Relaxed surfaces of LaMgPdGe2 (I-4m2)

Miller indices refer to the conventional cell with roughly a = 4.3 Å, c = 11.3 Å. A slab's termination, or an adsorbate's site, needn't be the most stable one. Unless it was free, the lattice is the bulk crystal's, which may come from another functional.

A (103) slab (8 Ge, 4 La, 4 Mg and 4 Pd atoms), relaxed in r2SCAN with the first 10 atoms held:
20
Lattice="4.2639 0 0 -2.132 8.4855 0 0 0 25.4474" pbc="T T F"
Mg 0 7.104 10.622
Ge 0 4.484 10.861
La 2.132 2.058 11.323
Ge 2.132 8.117 11.784
Pd 2.132 5.497 12.023
Mg 0 3.89 13.424
Ge 0 1.27 13.663
La 0 7.329 14.125
Ge 2.132 4.903 14.586
Pd 2.132 2.283 14.825
Mg 2.132 1.585 8.008
Ge 0 7.497 8.024
La 2.132 5.342 8.563
Ge 0 2.912 8.887
Pd 0 0.19 9.205
Mg 0 0.709 16.334
Ge 2.132 6.4 16.659
La 0 4.121 16.963
Pd 0 7.727 17.034
Ge 2.132 1.892 17.364

A (103) slab (8 Ge, 4 La, 4 Mg and 4 Pd atoms), relaxed in r2SCAN with the first 10 atoms held:
20
Lattice="4.2639 0 0 -2.132 8.4855 0 0 0 25.4474" pbc="T T F"
Mg 2.132 1.585 6.758
Ge 0 7.497 6.774
La 2.132 5.342 7.313
Ge 0 2.912 7.637
Pd 0 0.19 7.955
Mg 0 7.104 9.372
Ge 0 4.484 9.611
La 2.132 2.058 10.073
Ge 2.132 8.117 10.534
Pd 2.132 5.497 10.773
Mg 0 3.927 12.197
Ge 0 1.302 12.409
La 0 7.372 12.894
Pd 2.132 2.357 13.442
Ge 2.132 4.99 13.405
Mg 0 0.756 15.075
Ge 2.132 6.462 15.476
La 0 4.175 15.717
Pd 0 7.785 15.8
Ge 2.132 1.956 16.023

A (103) slab (8 Ge, 4 La, 4 Mg and 4 Pd atoms), relaxed in r2SCAN with the first 10 atoms held:
20
Lattice="4.2639 0 0 -2.132 8.4855 0 0 0 25.4474" pbc="T T F"
Ge 2.132 1.892 6.834
La 0 4.121 7.235
Pd 0 7.727 7.163
Ge 2.132 6.4 7.539
Mg 0 0.709 7.864
Pd 2.132 2.283 9.372
Ge 2.132 4.903 9.611
La 0 7.329 10.073
Ge 0 1.27 10.534
Mg 0 3.89 10.773
Pd 2.132 5.437 12.194
Ge 2.132 8.076 12.408
La 2.132 2.035 12.881
Ge 0 4.436 13.356
Mg 0 7.099 13.599
Pd 0 0.148 14.999
Ge 0 2.866 15.324
La 2.132 5.301 15.648
Mg 2.132 1.538 16.195
Ge 0 7.452 16.198

A (103) slab with H added as an adsorbate (16 Ge, 1 H, 8 La, 8 Mg and 8 Pd atoms), relaxed in r2SCAN with the first 20 atoms held:
41
Lattice="8.5278 0 0 -2.132 8.4855 0 0 0 25.4474" pbc="T T F"
Mg 2.132 1.585 6.758
Mg 6.396 1.585 6.758
Ge 0 7.497 6.774
Ge 4.264 7.497 6.774
La 2.132 5.342 7.313
La 6.396 5.342 7.313
Ge 0 2.912 7.637
Ge 4.264 2.912 7.637
Pd 0 0.19 7.955
Pd 4.264 0.19 7.955
Mg 0 7.104 9.372
Mg 4.264 7.104 9.372
Ge 0 4.484 9.611
Ge 4.264 4.484 9.611
La 2.132 2.058 10.073
La 6.396 2.058 10.073
Ge 2.132 8.117 10.534
Ge 6.396 8.117 10.534
Pd 2.132 5.497 10.773
Pd 6.396 5.497 10.773
Mg 0.005 3.913 12.181
Mg 4.26 3.91 12.181
Ge -0.002 1.28 12.436
Ge 4.266 1.279 12.438
La 0.001 7.362 12.899
La 4.259 7.363 12.882
Pd 6.397 2.398 13.422
Ge 2.134 4.963 13.381
Ge 6.395 4.993 13.364
Pd 2.132 2.33 13.473
Mg 0.072 0.672 15.082
Mg 4.195 0.663 15.09
Ge 2.129 6.392 15.47
Ge 6.397 6.409 15.454
La -0.006 4.103 15.657
La 4.269 4.095 15.657
Ge 6.397 1.743 15.872
Pd 0 7.694 15.871
Pd 4.26 7.652 15.884
Ge 2.136 1.902 16.087
H 6.401 3.082 16.832

A (103) slab with H added as an adsorbate (16 Ge, 1 H, 8 La, 8 Mg and 8 Pd atoms), relaxed in r2SCAN with the first 20 atoms held:
41
Lattice="8.5278 0 0 -2.132 8.4855 0 0 0 25.4474" pbc="T T F"
Mg 2.132 1.585 6.758
Mg 6.396 1.585 6.758
Ge 0 7.497 6.774
Ge 4.264 7.497 6.774
La 2.132 5.342 7.313
La 6.396 5.342 7.313
Ge 0 2.912 7.637
Ge 4.264 2.912 7.637
Pd 0 0.19 7.955
Pd 4.264 0.19 7.955
Mg 0 7.104 9.372
Mg 4.264 7.104 9.372
Ge 0 4.484 9.611
Ge 4.264 4.484 9.611
La 2.132 2.058 10.073
La 6.396 2.058 10.073
Ge 2.132 8.117 10.534
Ge 6.396 8.117 10.534
Pd 2.132 5.497 10.773
Pd 6.396 5.497 10.773
Mg 0.011 3.914 12.191
Mg 4.246 3.912 12.195
Ge 0.004 1.291 12.419
Ge 4.266 1.281 12.424
La 0 7.351 12.864
La 4.252 7.383 12.893
Pd 6.406 2.375 13.408
Ge 2.128 4.952 13.404
Ge 6.389 4.986 13.371
Pd 2.14 2.237 13.569
Mg 0.063 0.754 15.093
Mg 4.164 0.755 15.084
Ge 2.139 6.435 15.467
Ge 6.368 6.451 15.451
La -0.03 4.19 15.674
La 4.278 4.199 15.673
Pd 4.244 7.816 15.758
Pd -0.02 7.658 15.922
Ge 6.371 1.915 15.969
Ge 2.105 2.051 16.232
H 2.677 0.587 16.877

A (103) slab with H added as an adsorbate (16 Ge, 1 H, 8 La, 8 Mg and 8 Pd atoms), relaxed in r2SCAN with the first 20 atoms held:
41
Lattice="8.5278 0 0 -2.132 8.4855 0 0 0 25.4474" pbc="T T F"
Ge 2.132 1.892 6.834
Ge 6.396 1.892 6.834
La 0 4.121 7.235
La 4.264 4.121 7.235
Pd 0 7.727 7.163
Pd 4.264 7.727 7.163
Ge 2.132 6.4 7.539
Ge 6.396 6.4 7.539
Mg 0 0.709 7.864
Mg 4.264 0.709 7.864
Pd 2.132 2.283 9.372
Pd 6.396 2.283 9.372
Ge 2.132 4.903 9.611
Ge 6.396 4.903 9.611
La 0 7.329 10.073
La 4.264 7.329 10.073
Ge 0 1.27 10.534
Ge 4.264 1.27 10.534
Mg 0 3.89 10.773
Mg 4.264 3.89 10.773
Pd 2.136 5.421 12.197
Pd 6.391 5.442 12.182
Ge 2.134 8.082 12.399
Ge 6.401 8.061 12.426
La 6.401 2.033 12.844
La 2.133 1.997 12.965
Ge -0.007 4.436 13.353
Ge 4.268 4.449 13.354
Mg 0.044 7.058 13.589
Mg 4.227 7.093 13.616
Pd -0.006 0.154 15.003
Pd 4.261 0.167 15.026
Ge -0.03 2.82 15.224
Ge 4.304 2.833 15.215
La 6.409 5.321 15.632
La 2.112 5.149 15.877
Mg 6.397 1.547 16.214
Ge 4.238 7.446 16.21
Ge 0.012 7.609 16.158
Mg 2.139 1.805 16.528
H 2.136 3.402 17.506

A (103) slab with CO added as an adsorbate (1 C, 16 Ge, 8 La, 8 Mg, 1 O and 8 Pd atoms), relaxed in r2SCAN with the first 20 atoms held:
42
Lattice="8.5278 0 0 -2.132 8.4855 0 0 0 25.4474" pbc="T T F"
Mg 2.132 1.585 6.758
Mg 6.396 1.585 6.758
Ge 0 7.497 6.774
Ge 4.264 7.497 6.774
La 2.132 5.342 7.313
La 6.396 5.342 7.313
Ge 0 2.912 7.637
Ge 4.264 2.912 7.637
Pd 0 0.19 7.955
Pd 4.264 0.19 7.955
Mg 0 7.104 9.372
Mg 4.264 7.104 9.372
Ge 0 4.484 9.611
Ge 4.264 4.484 9.611
La 2.132 2.058 10.073
La 6.396 2.058 10.073
Ge 2.132 8.117 10.534
Ge 6.396 8.117 10.534
Pd 2.132 5.497 10.773
Pd 6.396 5.497 10.773
Mg 0.001 3.925 12.204
Mg 4.258 3.929 12.193
Ge 0.006 1.301 12.425
Ge 4.255 1.301 12.42
La -0.001 7.372 12.914
La 4.258 7.395 12.886
Pd 6.395 2.375 13.428
Ge 2.124 4.979 13.388
Ge 6.396 4.993 13.376
Pd 2.133 2.36 13.464
Mg 4.199 0.748 15.09
Mg 0.063 0.754 15.098
Ge 2.154 6.497 15.385
Ge 6.37 6.493 15.383
La 4.263 4.2 15.704
La -0.003 4.233 15.825
Pd 4.263 7.848 15.784
Ge 6.392 1.952 15.981
Ge 2.136 2.002 16.068
Pd -0.006 7.69 16.138
C -0.004 6.657 17.805
O -0.003 5.567 18.237

A (103) slab with CO added as an adsorbate (1 C, 16 Ge, 8 La, 8 Mg, 1 O and 8 Pd atoms), relaxed in r2SCAN with the first 20 atoms held:
42
Lattice="8.5278 0 0 -2.132 8.4855 0 0 0 25.4474" pbc="T T F"
Mg 2.132 1.585 6.758
Mg 6.396 1.585 6.758
Ge 0 7.497 6.774
Ge 4.264 7.497 6.774
La 2.132 5.342 7.313
La 6.396 5.342 7.313
Ge 0 2.912 7.637
Ge 4.264 2.912 7.637
Pd 0 0.19 7.955
Pd 4.264 0.19 7.955
Mg 0 7.104 9.372
Mg 4.264 7.104 9.372
Ge 0 4.484 9.611
Ge 4.264 4.484 9.611
La 2.132 2.058 10.073
La 6.396 2.058 10.073
Ge 2.132 8.117 10.534
Ge 6.396 8.117 10.534
Pd 2.132 5.497 10.773
Pd 6.396 5.497 10.773
Mg -0.019 3.94 12.216
Mg 4.278 3.938 12.221
Ge 0.001 1.314 12.389
Ge 4.268 1.311 12.388
La -0.009 7.381 12.891
La 4.268 7.378 12.899
Pd 2.135 2.369 13.426
Ge 2.127 4.989 13.38
Ge 6.393 5.007 13.434
Pd 6.403 2.364 13.463
Mg -0.02 0.817 15.047
Mg 4.272 0.845 15.044
Ge 2.134 6.521 15.405
Ge 6.386 6.526 15.459
La 0.005 4.267 15.832
Pd 0.011 7.849 15.773
Pd 4.244 7.875 15.793
La 4.195 4.281 15.866
Ge 2.117 1.998 15.974
Ge 6.4 2.014 16.058
C 2.286 4.636 17.61
O 1.281 4.723 18.206

A (103) slab (16 Ge, 8 La, 8 Mg and 8 Pd atoms), relaxed in r2SCAN with the first 20 atoms held:
40
Lattice="8.5278 0 0 -2.132 8.4855 0 0 0 25.4474" pbc="T T F"
Mg 2.132 1.585 6.758
Mg 6.396 1.585 6.758
Ge 0 7.497 6.774
Ge 4.264 7.497 6.774
La 2.132 5.342 7.313
La 6.396 5.342 7.313
Ge 0 2.912 7.637
Ge 4.264 2.912 7.637
Pd 0 0.19 7.955
Pd 4.264 0.19 7.955
Mg 0 7.104 9.372
Mg 4.264 7.104 9.372
Ge 0 4.484 9.611
Ge 4.264 4.484 9.611
La 2.132 2.058 10.073
La 6.396 2.058 10.073
Ge 2.132 8.117 10.534
Ge 6.396 8.117 10.534
Pd 2.132 5.497 10.773
Pd 6.396 5.497 10.773
Mg -0.001 3.93 12.191
Mg 4.262 3.93 12.191
Ge 0.001 1.298 12.419
Ge 4.262 1.298 12.419
La -0.003 7.383 12.893
La 4.261 7.382 12.897
Pd 2.132 2.363 13.443
Pd 6.397 2.367 13.434
Ge 2.128 4.994 13.393
Ge 6.394 4.991 13.394
Mg -0.001 0.724 15.077
Mg 4.263 0.725 15.075
Ge 2.131 6.429 15.489
Ge 6.394 6.433 15.482
La -0.001 4.14 15.688
La 4.259 4.14 15.688
Pd -0.001 7.764 15.816
Pd 4.261 7.763 15.818
Ge 2.134 1.913 16.028
Ge 6.395 1.92 16.02
